Relaxed crystal structures

AgZnInSe3 (Cc), relaxed in r2SCAN+rVV10:
{"group": "Cc", "cell": {"a": 7.228, "b": 12.604, "c": 7.207, "beta": 109.47}, "sites": [["Ag", "4a", 0, 0.0831, 0], ["In", "4a", 0.0236, 0.4118, -0.0063], ["Zn", "4a", 0.0064, 0.7488, -0.015], ["Se", "4a", 0.391, 0.0863, 0.1073], ["Se", "4a", 0.3967, 0.4039, 0.1144], ["Se", "4a", 0.3695, 0.7541, 0.1233]]}
